Relaxed structures from a DFT study of the ligand transfer F* + Si(CH3)4 → CH3* + SiF(CH3)3, which hands CH3 to a top Si atom (originally bonded to 3 N and 1 F) on β-Si3N4(0001) with 6.0 F and 6.0 NH per nm²

They can include metastable forms and reference structures, such as a clean host or a free molecule. Learned potentials proposed many of the starting structures, and made any amorphous part.

A slab (C4F9H39N60Si46), relaxed in r2SCAN+rVV10 with the first 60 atoms held:
158
Lattice="13.1581 0 0 -6.5791 11.3953 0 0 0 27.5" pbc="T T F"
H 10.907 0.976 6
H 6.859 1.361 6
H 1.971 1.461 6
H 4.328 4.775 6
H 0.28 5.159 6
H 8.55 5.26 6
H -2.251 8.573 6
H 6.859 8.958 6
H 1.971 9.058 6
H 4.546 1.866 6.36
H -0.657 2.727 6.36
H 9.269 3.005 6.359
H -2.033 5.664 6.36
H 5.922 6.525 6.36
H 2.689 6.803 6.359
H 4.546 9.463 6.36
H -0.657 10.323 6.36
H -3.89 10.602 6.359
N 8.772 0 7.197
Si 10.487 0.212 7.197
Si 7.731 1.379 7.197
Si 1.52 2.207 7.197
N -0.203 2.392 7.197
N 4.609 2.426 7.197
N 8.752 2.779 7.197
N 2.193 3.798 7.197
Si 3.908 4.011 7.197
Si 1.152 5.177 7.197
Si 8.099 6.006 7.197
N -1.97 6.225 7.197
N 6.376 6.191 7.197
N 2.173 6.577 7.197
N -4.386 7.597 7.197
Si -2.672 7.809 7.197
Si 7.731 8.975 7.197
Si 1.52 9.804 7.197
N -0.203 9.989 7.197
N 4.609 10.023 7.197
N -4.406 10.375 7.197
N 4.386 0 8.649
N 10.985 1.02 8.649
N 1.97 1.372 8.649
N 6.783 1.406 8.649
Si 5.059 1.591 8.649
Si -1.152 2.42 8.649
Si 9.251 3.586 8.649
N -2.193 3.799 8.649
N 4.406 4.818 8.649
N 0.203 5.205 8.649
N 8.549 5.171 8.649
Si -1.52 5.389 8.649
Si 5.427 6.218 8.649
Si 2.672 7.384 8.649
N 4.386 7.597 8.649
N -2.173 8.617 8.649
N 1.97 8.969 8.649
N 6.782 9.003 8.649
Si 5.059 9.188 8.649
Si -1.152 10.017 8.649
Si -3.908 11.183 8.649
N 8.772 0 10.104
Si 10.488 0.202 10.092
Si 7.738 1.385 10.092
Si 1.51 2.21 10.091
N -0.217 2.387 10.103
N 4.622 2.416 10.105
N 8.755 2.794 10.103
N 2.194 3.798 10.103
Si 3.91 4 10.092
Si 1.161 5.184 10.092
Si 8.089 6.01 10.092
N -1.958 6.214 10.103
N 6.36 6.185 10.104
N 2.177 6.592 10.105
N -4.386 7.597 10.104
Si -2.669 7.799 10.092
Si 7.74 8.983 10.091
Si 1.509 9.808 10.093
N -0.22 9.985 10.105
N 4.619 10.012 10.104
N -4.401 10.391 10.104
N 10.95 1.028 11.535
N 1.994 1.397 11.535
N 6.794 1.373 11.537
N 4.368 4.828 11.536
N 0.216 5.17 11.535
N 8.575 5.197 11.534
N -2.207 8.624 11.538
N 1.99 8.995 11.539
N 6.793 8.969 11.533
Si 5.077 1.589 11.573
Si -1.162 2.405 11.568
Si 9.248 3.603 11.566
Si -1.5 5.386 11.568
Si 5.416 6.204 11.57
Si 2.664 7.401 11.572
Si 5.077 9.186 11.57
Si -1.162 10.004 11.574
Si -3.915 11.197 11.573
N 4.385 0 11.676
N -2.19 3.798 11.666
N 4.386 7.597 11.673
N -0.141 2.354 12.943
N 4.615 2.502 12.947
N 8.698 2.745 12.94
N 6.438 6.147 12.944
N -1.967 6.293 12.942
N 2.107 6.543 12.947
N 4.613 10.098 12.944
N -4.472 10.336 12.948
Si 10.466 0.231 12.981
Si 7.734 1.356 12.977
Si 1.545 2.219 12.976
Si 3.887 4.029 12.982
Si 1.148 5.149 12.981
Si 8.124 6.013 12.98
Si -2.694 7.821 12.98
Si 7.724 8.942 12.979
Si 1.543 9.817 12.984
N -0.144 9.959 12.951
N 8.773 0.001 13.133
N 2.194 3.798 13.133
N 8.772 7.593 13.133
H 4.676 1.991 13.82
H -0.607 2.594 13.809
H 9.126 3.038 13.809
H -1.931 5.773 13.81
H 5.974 6.395 13.809
H 2.543 6.832 13.814
H 4.647 9.577 13.812
H -0.605 10.246 13.809
H -4.004 10.59 13.811
F 6.749 8.902 14.24
F 10.928 1.071 14.255
F 2.038 1.398 14.251
F 6.786 1.356 14.256
F 4.345 4.869 14.258
F 0.189 5.124 14.254
F 8.623 5.194 14.254
F -2.234 8.649 14.26
F 2.046 8.998 14.256
H 4.255 0.199 15.046
H -5.294 10.901 15.852
H -1.562 10.313 15.995
C -1.965 11.327 16.046
H 5.433 0.609 16.294
H -4.505 9.416 16.4
H 2.402 2.268 16.641
C -4.809 10.422 16.706
Si 3.232 0.025 17.314
H -5.566 10.308 17.485
C 2.738 1.811 17.574
H 3.577 2.4 17.952
H 1.923 1.895 18.297
H -2.45 9.647 18.809
C -2.719 10.7 18.924
H -1.832 11.231 19.277
H -3.477 10.764 19.708

A slab (C4F9H39N60Si46), relaxed in r2SCAN+rVV10 with the first 60 atoms held:
158
Lattice="13.1581 0 0 -6.5791 11.3953 0 0 0 27.5" pbc="T T F"
H 10.907 0.976 6
H 6.859 1.361 6
H 1.971 1.461 6
H 4.328 4.775 6
H 0.28 5.159 6
H 8.55 5.26 6
H -2.251 8.573 6
H 6.859 8.958 6
H 1.971 9.058 6
H 4.546 1.866 6.36
H -0.657 2.727 6.36
H 9.269 3.005 6.359
H -2.033 5.664 6.36
H 5.922 6.525 6.36
H 2.689 6.803 6.359
H 4.546 9.463 6.36
H -0.657 10.323 6.36
H -3.89 10.602 6.359
N 8.772 0 7.197
Si 10.487 0.212 7.197
Si 7.731 1.379 7.197
Si 1.52 2.207 7.197
N -0.203 2.392 7.197
N 4.609 2.426 7.197
N 8.752 2.779 7.197
N 2.193 3.798 7.197
Si 3.908 4.011 7.197
Si 1.152 5.177 7.197
Si 8.099 6.006 7.197
N -1.97 6.225 7.197
N 6.376 6.191 7.197
N 2.173 6.577 7.197
N -4.386 7.597 7.197
Si -2.672 7.809 7.197
Si 7.731 8.975 7.197
Si 1.52 9.804 7.197
N -0.203 9.989 7.197
N 4.609 10.023 7.197
N -4.406 10.375 7.197
N 4.386 0 8.649
N 10.985 1.02 8.649
N 1.97 1.372 8.649
N 6.783 1.406 8.649
Si 5.059 1.591 8.649
Si -1.152 2.42 8.649
Si 9.251 3.586 8.649
N -2.193 3.799 8.649
N 4.406 4.818 8.649
N 0.203 5.205 8.649
N 8.549 5.171 8.649
Si -1.52 5.389 8.649
Si 5.427 6.218 8.649
Si 2.672 7.384 8.649
N 4.386 7.597 8.649
N -2.173 8.617 8.649
N 1.97 8.969 8.649
N 6.782 9.003 8.649
Si 5.059 9.188 8.649
Si -1.152 10.017 8.649
Si -3.908 11.183 8.649
N 8.772 0 10.103
Si 10.488 0.202 10.091
Si 7.738 1.385 10.092
Si 1.511 2.211 10.091
N -0.218 2.387 10.104
N 4.622 2.417 10.104
N 8.754 2.794 10.104
N 2.194 3.799 10.103
Si 3.91 4.001 10.092
Si 1.16 5.184 10.092
Si 8.089 6.009 10.092
N -1.96 6.213 10.104
N 6.361 6.186 10.104
N 2.177 6.592 10.104
N -4.387 7.596 10.104
Si -2.67 7.798 10.092
Si 7.739 8.982 10.092
Si 1.51 9.808 10.092
N -0.219 9.985 10.104
N 4.621 10.012 10.105
N -4.402 10.39 10.104
N 10.948 1.029 11.532
N 1.999 1.4 11.533
N 6.791 1.371 11.535
N 4.37 4.829 11.536
N 0.213 5.167 11.535
N 8.576 5.197 11.536
N -2.209 8.625 11.535
N 1.995 8.996 11.536
N 6.793 8.968 11.535
Si 5.075 1.589 11.57
Si -1.161 2.404 11.572
Si 9.244 3.601 11.571
Si -1.503 5.384 11.569
Si 5.418 6.207 11.571
Si 2.665 7.401 11.571
Si 5.076 9.189 11.573
Si -1.163 10.003 11.571
Si -3.915 11.199 11.571
N 4.385 0 11.674
N 10.966 3.795 11.674
N 4.386 7.6 11.677
N -0.137 2.341 12.947
N 4.613 2.503 12.944
N 8.683 2.744 12.944
N 6.441 6.152 12.945
N -1.967 6.294 12.943
N 2.105 6.543 12.945
N -0.143 9.947 12.945
N 4.616 10.106 12.949
N -4.475 10.344 12.947
Si 10.457 0.236 12.977
Si 7.723 1.35 12.98
Si 1.551 2.218 12.978
Si 3.885 4.031 12.98
Si 1.146 5.149 12.98
Si 8.128 6.016 12.982
Si -2.689 7.824 12.98
Si 7.729 8.947 12.978
Si 1.543 9.814 12.98
N 8.767 -0.001 13.13
N 2.193 3.8 13.131
N -4.383 7.598 13.135
H 4.638 1.978 13.81
H -0.607 2.551 13.82
H 9.126 3.025 13.81
H -1.93 5.776 13.811
H 5.974 6.386 13.812
H 2.541 6.83 13.813
H 4.626 9.578 13.813
H -0.611 10.179 13.813
H -4.038 10.627 13.817
F 10.898 1.102 14.24
F 2.07 1.402 14.247
F 6.764 1.326 14.254
F 4.344 4.872 14.254
F 0.188 5.125 14.254
F 8.625 5.198 14.256
F -2.217 8.657 14.252
F 6.765 8.915 14.25
F 2.047 8.996 14.253
H 6.423 11.27 15.388
H -4.065 9.558 15.815
H -3.525 11.191 16.247
H 0.331 1.276 16.338
C -0.086 0.267 16.405
C -3.951 10.264 16.641
H 12.056 0.353 16.799
H 6.492 8.435 16.828
H -3.22 9.829 17.327
Si -5.597 10.573 17.488
C 6.709 8.931 17.777
H 5.764 9.06 18.312
H 7.334 8.257 18.368
H 1.83 0.965 18.997
C 1.276 0.032 19.129
H 0.332 0.275 19.622
H -4.728 10.795 19.809

A slab (C4F9H39N60Si46), relaxed in r2SCAN+rVV10 with the first 60 atoms held:
158
Lattice="13.1581 0 0 -6.5791 11.3953 0 0 0 27.5" pbc="T T F"
H 10.907 0.976 6
H 6.859 1.361 6
H 1.971 1.461 6
H 4.328 4.775 6
H 0.28 5.159 6
H 8.55 5.26 6
H -2.251 8.573 6
H 6.859 8.958 6
H 1.971 9.058 6
H 4.546 1.866 6.36
H -0.657 2.727 6.36
H 9.269 3.005 6.359
H -2.033 5.664 6.36
H 5.922 6.525 6.36
H 2.689 6.803 6.359
H 4.546 9.463 6.36
H -0.657 10.323 6.36
H -3.89 10.602 6.359
N 8.772 0 7.197
Si 10.487 0.212 7.197
Si 7.731 1.379 7.197
Si 1.52 2.207 7.197
N -0.203 2.392 7.197
N 4.609 2.426 7.197
N 8.752 2.779 7.197
N 2.193 3.798 7.197
Si 3.908 4.011 7.197
Si 1.152 5.177 7.197
Si 8.099 6.006 7.197
N -1.97 6.225 7.197
N 6.376 6.191 7.197
N 2.173 6.577 7.197
N -4.386 7.597 7.197
Si -2.672 7.809 7.197
Si 7.731 8.975 7.197
Si 1.52 9.804 7.197
N -0.203 9.989 7.197
N 4.609 10.023 7.197
N -4.406 10.375 7.197
N 4.386 0 8.649
N 10.985 1.02 8.649
N 1.97 1.372 8.649
N 6.783 1.406 8.649
Si 5.059 1.591 8.649
Si -1.152 2.42 8.649
Si 9.251 3.586 8.649
N -2.193 3.799 8.649
N 4.406 4.818 8.649
N 0.203 5.205 8.649
N 8.549 5.171 8.649
Si -1.52 5.389 8.649
Si 5.427 6.218 8.649
Si 2.672 7.384 8.649
N 4.386 7.597 8.649
N -2.173 8.617 8.649
N 1.97 8.969 8.649
N 6.782 9.003 8.649
Si 5.059 9.188 8.649
Si -1.152 10.017 8.649
Si -3.908 11.183 8.649
N 8.772 0 10.104
Si 10.489 0.201 10.091
Si 7.739 1.386 10.092
Si 1.51 2.211 10.092
N -0.218 2.388 10.103
N 4.621 2.416 10.104
N 8.755 2.794 10.104
N 2.193 3.798 10.104
Si 3.91 4.001 10.092
Si 1.16 5.184 10.092
Si 8.089 6.009 10.092
N -1.959 6.213 10.104
N 6.361 6.186 10.104
N 2.178 6.592 10.104
N -4.387 7.597 10.104
Si -2.67 7.799 10.092
Si 7.739 8.983 10.092
Si 1.51 9.808 10.092
N -0.218 9.986 10.104
N 4.62 10.012 10.103
N -4.402 10.391 10.104
N 10.954 1.026 11.535
N 1.992 1.397 11.536
N 6.792 1.372 11.536
N 4.371 4.828 11.536
N 0.214 5.171 11.536
N 8.574 5.197 11.536
N -2.207 8.624 11.535
N 1.993 8.995 11.536
N 6.793 8.973 11.536
Si 5.076 1.589 11.571
Si -1.161 2.406 11.57
Si 9.244 3.602 11.57
Si -1.503 5.387 11.571
Si 5.417 6.205 11.571
Si 2.665 7.4 11.571
Si 5.076 9.187 11.57
Si -1.162 10.003 11.57
Si -3.915 11.198 11.57
N 4.385 0 11.675
N -2.193 3.798 11.675
N 4.386 7.598 11.675
N -0.14 2.358 12.944
N 4.611 2.501 12.945
N 8.687 2.744 12.945
N 6.439 6.152 12.945
N -1.967 6.298 12.946
N 2.108 6.543 12.946
N -0.141 9.949 12.945
N 4.606 10.096 12.946
N -4.468 10.339 12.946
Si 10.462 0.232 12.98
Si 7.725 1.351 12.981
Si 1.548 2.219 12.98
Si 3.886 4.03 12.981
Si 1.148 5.149 12.981
Si 8.126 6.016 12.981
Si -2.693 7.827 12.981
Si 7.727 8.946 12.981
Si 1.545 9.815 12.981
N 8.77 0 13.134
N 2.194 3.799 13.134
N -4.385 7.596 13.133
H 4.63 1.974 13.81
H -0.601 2.643 13.8
H 9.14 3.018 13.808
H -1.945 5.773 13.811
H 5.973 6.395 13.81
H 2.548 6.827 13.812
H 4.567 9.548 13.797
H -0.607 10.19 13.811
H -3.995 10.598 13.804
F 10.916 1.089 14.244
F 6.766 1.328 14.255
F 2.053 1.398 14.25
F 4.346 4.872 14.254
F 0.188 5.124 14.254
F 8.626 5.197 14.254
F -2.236 8.672 14.253
F 6.768 8.918 14.254
F 2.049 8.996 14.253
H -0.115 1.776 15.738
H 5.21 10.361 15.705
H -5.004 10.719 16.053
C -0.308 1.837 16.81
C 5.021 10.445 16.776
H 4.024 10.87 16.913
H -1.292 2.29 16.951
C -5.134 10.762 17.138
H 0.441 2.502 17.247
H 5.022 9.436 17.197
Si 12.935 0.115 17.544
H -5.039 9.745 17.525
H -4.313 11.356 17.547
C 12.695 0.201 19.399
H 11.725 0.636 19.65
H 0.307 0.815 19.871
H 6.159 10.604 19.852

A slab (CF8H30N60Si45), relaxed in r2SCAN+rVV10 with the first 60 atoms held:
144
Lattice="13.1581 0 0 -6.5791 11.3953 0 0 0 27.5" pbc="T T F"
H 10.907 0.976 6
H 6.859 1.361 6
H 1.971 1.461 6
H 4.328 4.775 6
H 0.28 5.159 6
H 8.55 5.26 6
H -2.251 8.573 6
H 6.859 8.958 6
H 1.971 9.058 6
H 4.546 1.866 6.36
H -0.657 2.727 6.36
H 9.269 3.005 6.359
H -2.033 5.664 6.36
H 5.922 6.525 6.36
H 2.689 6.803 6.359
H 4.546 9.463 6.36
H -0.657 10.323 6.36
H -3.89 10.602 6.359
N 8.772 0 7.197
Si 10.487 0.212 7.197
Si 7.731 1.379 7.197
Si 1.52 2.207 7.197
N -0.203 2.392 7.197
N 4.609 2.426 7.197
N 8.752 2.779 7.197
N 2.193 3.798 7.197
Si 3.908 4.011 7.197
Si 1.152 5.177 7.197
Si 8.099 6.006 7.197
N -1.97 6.225 7.197
N 6.376 6.191 7.197
N 2.173 6.577 7.197
N -4.386 7.597 7.197
Si -2.672 7.809 7.197
Si 7.731 8.975 7.197
Si 1.52 9.804 7.197
N -0.203 9.989 7.197
N 4.609 10.023 7.197
N -4.406 10.375 7.197
N 4.386 0 8.649
N 10.985 1.02 8.649
N 1.97 1.372 8.649
N 6.783 1.406 8.649
Si 5.059 1.591 8.649
Si -1.152 2.42 8.649
Si 9.251 3.586 8.649
N -2.193 3.799 8.649
N 4.406 4.818 8.649
N 0.203 5.205 8.649
N 8.549 5.171 8.649
Si -1.52 5.389 8.649
Si 5.427 6.218 8.649
Si 2.672 7.384 8.649
N 4.386 7.597 8.649
N -2.173 8.617 8.649
N 1.97 8.969 8.649
N 6.782 9.003 8.649
Si 5.059 9.188 8.649
Si -1.152 10.017 8.649
Si -3.908 11.183 8.649
Si 10.49 0.203 10.092
Si 7.739 1.383 10.09
Si 1.51 2.203 10.108
N -0.219 2.387 10.102
N 4.621 2.414 10.107
N 8.75 2.794 10.102
N 2.193 3.793 10.103
Si 3.907 4.001 10.091
Si 1.161 5.179 10.091
Si 8.088 6.01 10.092
N -1.961 6.214 10.102
N 6.361 6.189 10.103
N 2.177 6.59 10.102
N -4.386 7.598 10.106
Si -2.669 7.798 10.091
Si 7.741 8.985 10.091
Si 1.512 9.806 10.092
N -0.216 9.982 10.103
N 4.622 10.013 10.104
N -4.4 10.39 10.101
N 2.194 11.394 10.104
N 10.949 1.03 11.536
N 6.795 1.363 11.536
N 4.366 4.834 11.53
N 0.212 5.169 11.531
N 8.567 5.195 11.536
N -2.202 8.618 11.536
N 1.998 8.993 11.535
N 6.795 8.979 11.538
N 1.983 1.386 11.56
Si 5.079 1.587 11.571
Si -1.164 2.414 11.565
Si 9.24 3.602 11.566
Si -1.502 5.385 11.566
Si 5.415 6.205 11.568
Si 2.665 7.395 11.569
Si 5.077 9.186 11.57
Si -1.158 9.998 11.569
Si -3.911 11.199 11.567
N 10.956 3.802 11.66
N 4.387 7.599 11.674
N -2.189 11.391 11.675
N -0.156 2.386 12.935
N 4.634 2.51 12.943
N 8.687 2.742 12.943
N 6.436 6.155 12.945
N -1.962 6.291 12.947
N 2.104 6.535 12.94
N -0.136 9.944 12.945
N 4.616 10.098 12.946
N -4.436 10.314 12.94
Si 10.468 0.231 12.979
Si 7.733 1.345 12.976
Si 3.88 4.028 12.972
Si 1.152 5.131 12.973
Si 8.121 6.01 12.982
Si -2.69 7.816 12.976
Si 7.733 8.938 12.976
Si 1.551 9.81 12.979
Si 1.537 2.178 13.055
N 2.199 3.789 13.115
N 8.775 7.587 13.138
N 2.197 11.391 13.136
H -3.838 10.443 13.747
H 4.851 2.071 13.827
H -0.644 2.572 13.802
H 9.132 3.024 13.807
H -1.935 5.765 13.811
H 5.966 6.39 13.811
H 2.541 6.818 13.809
H 4.624 9.568 13.809
H -0.601 10.182 13.812
F -2.239 8.671 14.249
F 10.927 1.065 14.26
F 6.772 1.324 14.254
F 4.352 4.858 14.252
F 0.198 5.117 14.253
F 8.615 5.188 14.257
F 6.778 8.931 14.254
F 2.052 8.992 14.254
C 1.919 1.352 14.675
H 2.955 1.03 14.791
H 1.263 0.504 14.861
H 1.734 2.108 15.445
